Relaxed structures: Pm-3m NiAl(111) on Pnma TaVO5(010)

6 cells of NiAl(111) on 1 of TaVO5(010), with [1-21] along [001]; the film is strained by −0.7% and −1.9% in the plane and +0.7% along its normal. The learned potential PET-MAD placed the film on the substrate, for up to three pairs of terminations. DFT then relaxed up to 6 Å on each side of the interface, with the rest of the substrate held and the rest of the film rigid, and the same atoms of each slab alone.

The strained slab of Pm-3m NiAl(111) alone (42 Al and 42 Ni atoms), relaxed in r2SCAN+rVV10:
84
Lattice="6.9512 0 0 0 11.8862 0 0 0 24" pbc="T T F"
Al 2.739 0.553 6.699
Al 6.215 2.534 6.698
Al 2.739 4.515 6.698
Al 6.215 6.496 6.698
Al 2.739 8.477 6.699
Al 6.215 10.458 6.698
Ni 0.414 0.553 7.579
Ni 3.889 2.534 7.579
Ni 0.414 4.515 7.579
Ni 3.889 6.496 7.579
Ni 0.414 8.477 7.579
Ni 3.889 10.458 7.579
Al 5.058 0.553 8.257
Al 1.583 2.534 8.258
Al 5.058 4.515 8.258
Al 1.583 6.496 8.257
Al 5.058 8.477 8.258
Al 1.583 10.458 8.258
Ni 2.751 0.553 9.159
Ni 6.226 2.534 9.158
Ni 2.751 4.515 9.159
Ni 6.227 6.496 9.158
Ni 2.751 8.477 9.159
Ni 6.227 10.458 9.159
Al 0.44 0.553 10.017
Al 3.916 2.534 10.017
Al 0.44 4.515 10.017
Al 3.916 6.496 10.017
Al 0.44 8.477 10.017
Al 3.916 10.458 10.017
Ni 5.087 0.552 10.82
Ni 1.611 2.534 10.82
Ni 5.087 4.515 10.82
Ni 1.611 6.496 10.82
Ni 5.087 8.477 10.82
Ni 1.611 10.458 10.82
Al 2.767 0.553 11.665
Al 6.243 2.534 11.665
Al 2.767 4.515 11.665
Al 6.243 6.496 11.665
Al 2.767 8.477 11.665
Al 6.243 10.458 11.665
Ni 0.448 0.553 12.504
Ni 3.923 2.534 12.504
Ni 0.448 4.515 12.504
Ni 3.923 6.496 12.504
Ni 0.448 8.477 12.504
Ni 3.923 10.458 12.504
Al 5.089 0.552 13.354
Al 1.613 2.534 13.354
Al 5.089 4.514 13.354
Al 1.613 6.496 13.354
Al 5.089 8.477 13.354
Al 1.613 10.458 13.354
Ni 2.778 0.553 14.155
Ni 6.254 2.534 14.155
Ni 2.778 4.515 14.155
Ni 6.254 6.496 14.155
Ni 2.778 8.477 14.155
Ni 6.254 10.458 14.155
Al 0.468 0.553 14.958
Al 3.944 2.534 14.958
Al 0.468 4.516 14.958
Al 3.944 6.496 14.958
Al 0.468 8.477 14.958
Al 3.944 10.459 14.958
Ni 5.114 0.554 15.854
Ni 1.638 2.535 15.854
Ni 5.114 4.516 15.854
Ni 1.638 6.498 15.854
Ni 5.114 8.479 15.854
Ni 1.638 10.46 15.854
Al 2.799 0.555 16.703
Al 6.275 2.536 16.703
Al 2.799 4.517 16.703
Al 6.275 6.498 16.703
Al 2.799 8.479 16.703
Al 6.275 10.46 16.703
Ni 0.494 0.554 17.232
Ni 3.97 2.535 17.232
Ni 0.494 4.516 17.232
Ni 3.97 6.497 17.232
Ni 0.494 8.478 17.232
Ni 3.97 10.459 17.232

The interface (42 Al, 42 Ni, 70 O, 14 Ta and 14 V atoms), relaxed in r2SCAN+rVV10:
182
Lattice="6.9512 0 0 0 11.8862 0 0 0 44.8" pbc="T T F"
O 3.221 6.556 7.062
O 4.533 10.276 7.386
O 5.652 4.467 7.457
O 2.182 11.522 8.085
O 0.464 2.473 8.231
O 1.055 5.395 8.377
V 6.739 4.215 8.552
Ta 2.486 6.732 8.612
V 3.51 10.287 8.576
O 2.828 8.712 8.775
Ta 1.218 0.955 8.981
O 3.629 5.9 9.889
O 6.914 0.136 10.005
O 2.548 1.634 10.04
O 4.407 10.778 10.036
O 5.956 4.428 10.112
O 0.973 7.409 10.055
O 6.76 9.559 11.305
Ta 4.676 5.321 11.363
V 0.186 7.838 11.42
Ta 5.763 11.169 11.407
O 5.639 6.988 11.463
O 4.861 1.135 11.566
V 3.408 1.961 11.557
O 3.602 3.614 11.564
O 0 0 12.777
O 2.395 1.449 12.784
O 5.871 4.494 12.77
O 3.476 5.943 12.777
O 1.08 7.392 12.784
O 4.556 10.437 12.77
Ta 1.099 0.694 14.162
O 0.178 2.422 14.162
V 6.756 4.106 14.162
O 1.269 4.99 14.162
Ta 2.377 6.637 14.162
O 3.298 8.366 14.162
V 3.67 10.049 14.162
O 2.207 10.933 14.162
O 0 0 15.547
O 2.395 1.449 15.54
O 3.476 5.943 15.547
O 1.08 7.392 15.54
O 5.871 4.494 15.554
O 4.556 10.437 15.554
O 4.744 0.953 16.932
V 3.281 1.837 16.932
O 3.654 3.521 16.932
Ta 4.574 5.25 16.932
O 5.682 6.896 16.932
V 0.195 7.781 16.932
O 6.773 9.464 16.932
Ta 5.852 11.193 16.932
O 0 0 18.317
O 2.395 1.449 18.323
O 5.871 4.494 18.31
O 3.476 5.943 18.317
O 1.08 7.392 18.323
O 4.556 10.437 18.31
Ta 1.099 0.694 19.701
O 0.178 2.422 19.701
V 6.756 4.106 19.701
O 1.269 4.99 19.701
Ta 2.377 6.637 19.701
O 3.298 8.366 19.701
V 3.67 10.049 19.701
O 2.207 10.933 19.701
O 5.781 4.507 21.021
O 1.039 7.483 21.009
O 2.364 1.482 21.125
O 4.628 10.44 21.063
O 0.058 0.002 21.178
O 3.424 5.998 21.173
O 4.744 0.97 22.391
V 3.295 1.839 22.482
Ta 4.606 5.247 22.451
O 5.792 6.86 22.529
V 0.259 7.808 22.461
Ta 5.804 11.158 22.456
O 3.624 3.531 22.561
O 6.814 9.499 22.609
O 6.054 4.349 23.588
O 1.357 7.383 23.72
O 4.379 10.33 23.695
O 2.489 1.232 23.931
O 3.702 5.935 23.994
O 6.656 0.113 24.073
Ta 1.087 0.726 25.105
V 6.611 4.179 25.158
Ta 2.38 6.574 25.176
V 3.626 10.13 25.205
O 0.65 2.693 25.255
O 1.961 10.82 25.331
O 3.284 8.323 25.422
O 0.513 5.747 25.482
O 5.224 3.58 26.047
O 2.742 4.901 26.147
O 4.678 11.278 26.106
Ni 4.165 8.463 27.119
Ni 0.999 10.651 27.06
Ni 4.13 0.779 27.223
Ni 0.806 2.474 27.162
Ni 4.328 4.824 27.193
Ni 0.649 6.593 27.214
Al 5.476 10.535 27.577
Al 5.414 2.692 27.692
Al 1.928 4.552 27.735
Al 1.888 8.522 27.842
Al 1.958 0.662 27.977
Al 5.413 6.66 27.966
Ni 6.548 0.629 28.6
Ni 6.552 8.635 28.6
Ni 3.147 2.622 28.729
Ni 6.571 4.612 28.707
Ni 3.089 6.563 28.701
Ni 3.123 10.511 28.753
Al 4.283 0.632 29.527
Al 0.8 2.617 29.511
Al 4.281 4.606 29.547
Al 0.791 6.594 29.543
Al 4.266 8.559 29.508
Al 0.803 10.551 29.472
Ni 5.449 2.619 30.325
Ni 1.974 4.595 30.304
Ni 5.443 10.55 30.256
Ni 1.967 0.612 30.414
Ni 5.439 6.584 30.434
Ni 1.964 8.56 30.377
Al 6.59 0.629 31.157
Al 3.127 2.627 31.189
Al 6.606 4.594 31.19
Al 3.113 6.572 31.184
Al 6.595 8.585 31.157
Al 3.138 10.53 31.197
Ni 4.294 0.64 31.994
Ni 0.805 2.612 31.981
Ni 4.287 4.605 32.023
Ni 0.806 6.596 31.997
Ni 4.296 8.554 31.993
Ni 0.808 10.55 31.97
Al 1.968 0.638 32.848
Al 5.444 2.619 32.848
Al 1.968 4.6 32.848
Al 5.444 6.581 32.848
Al 1.968 8.562 32.848
Al 5.444 10.543 32.848
Ni 6.61 0.639 33.686
Ni 3.135 2.62 33.686
Ni 6.61 4.601 33.686
Ni 3.135 6.582 33.686
Ni 6.61 8.563 33.686
Ni 3.135 10.544 33.686
Al 4.302 0.64 34.505
Al 0.827 2.621 34.505
Al 4.302 4.602 34.505
Al 0.827 6.583 34.505
Al 4.302 8.564 34.505
Al 0.827 10.545 34.505
Ni 1.994 0.64 35.313
Ni 5.469 2.621 35.313
Ni 1.994 4.602 35.313
Ni 5.469 6.583 35.313
Ni 1.994 8.564 35.313
Ni 5.469 10.545 35.313
Al 6.631 0.641 36.236
Al 3.155 2.622 36.236
Al 6.631 4.603 36.236
Al 3.155 6.584 36.236
Al 6.631 8.565 36.236
Al 3.155 10.546 36.236
Ni 4.322 0.642 36.94
Ni 0.846 2.623 36.94
Ni 4.322 4.604 36.94
Ni 0.846 6.585 36.94
Ni 4.322 8.566 36.94
Ni 0.846 10.547 36.94
Al 2.004 0.642 37.771
Al 5.479 2.623 37.771
Al 2.004 4.604 37.771
Al 5.479 6.585 37.771
Al 2.004 8.566 37.771
Al 5.479 10.547 37.771

The strained slab of Pm-3m NiAl(111) alone (42 Al and 42 Ni atoms), relaxed in r2SCAN+rVV10:
84
Lattice="6.9512 0 0 0 11.8862 0 0 0 24" pbc="T T F"
Ni 4.251 0.623 6.738
Ni 0.775 2.604 6.738
Ni 4.251 4.585 6.738
Ni 0.775 6.566 6.737
Ni 4.251 8.547 6.737
Ni 0.776 10.528 6.738
Al 1.949 0.623 7.247
Al 5.425 2.604 7.247
Al 1.949 4.585 7.247
Al 5.425 6.566 7.247
Al 1.949 8.547 7.247
Al 5.425 10.528 7.247
Ni 6.587 0.623 8.102
Ni 3.111 2.604 8.102
Ni 6.587 4.585 8.101
Ni 3.112 6.566 8.101
Ni 6.587 8.547 8.101
Ni 3.112 10.528 8.102
Al 4.287 0.623 9.01
Al 0.812 2.604 9.01
Al 4.287 4.585 9.01
Al 0.812 6.566 9.01
Al 4.287 8.547 9.01
Al 0.812 10.528 9.01
Ni 1.977 0.623 9.796
Ni 5.452 2.604 9.797
Ni 1.977 4.585 9.796
Ni 5.452 6.566 9.796
Ni 1.977 8.547 9.796
Ni 5.452 10.528 9.796
Al 6.612 0.623 10.64
Al 3.136 2.604 10.64
Al 6.612 4.585 10.64
Al 3.137 6.566 10.64
Al 6.612 8.547 10.64
Al 3.136 10.528 10.64
Ni 4.305 0.623 11.467
Ni 0.83 2.604 11.467
Ni 4.305 4.585 11.467
Ni 0.83 6.566 11.467
Ni 4.306 8.547 11.467
Ni 0.83 10.528 11.467
Al 1.983 0.623 12.31
Al 5.459 2.604 12.31
Al 1.983 4.585 12.31
Al 5.459 6.566 12.31
Al 1.983 8.547 12.31
Al 5.459 10.528 12.31
Ni 6.626 0.624 13.148
Ni 3.15 2.605 13.148
Ni 6.626 4.586 13.148
Ni 3.15 6.567 13.148
Ni 6.626 8.548 13.148
Ni 3.15 10.529 13.148
Al 4.317 0.625 13.967
Al 0.842 2.606 13.967
Al 4.317 4.587 13.967
Al 0.842 6.568 13.967
Al 4.317 8.549 13.967
Al 0.842 10.53 13.967
Ni 2.009 0.625 14.775
Ni 5.484 2.606 14.775
Ni 2.009 4.587 14.775
Ni 5.484 6.568 14.775
Ni 2.009 8.549 14.775
Ni 5.484 10.53 14.775
Al 6.646 0.626 15.699
Al 3.17 2.607 15.699
Al 6.646 4.588 15.699
Al 3.17 6.569 15.699
Al 6.646 8.55 15.699
Al 3.17 10.531 15.699
Ni 4.337 0.627 16.402
Ni 0.861 2.608 16.402
Ni 4.337 4.589 16.402
Ni 0.861 6.57 16.402
Ni 4.337 8.551 16.402
Ni 0.861 10.532 16.402
Al 2.019 0.627 17.233
Al 5.494 2.608 17.233
Al 2.019 4.589 17.233
Al 5.494 6.57 17.233
Al 2.019 8.551 17.233
Al 5.494 10.532 17.233
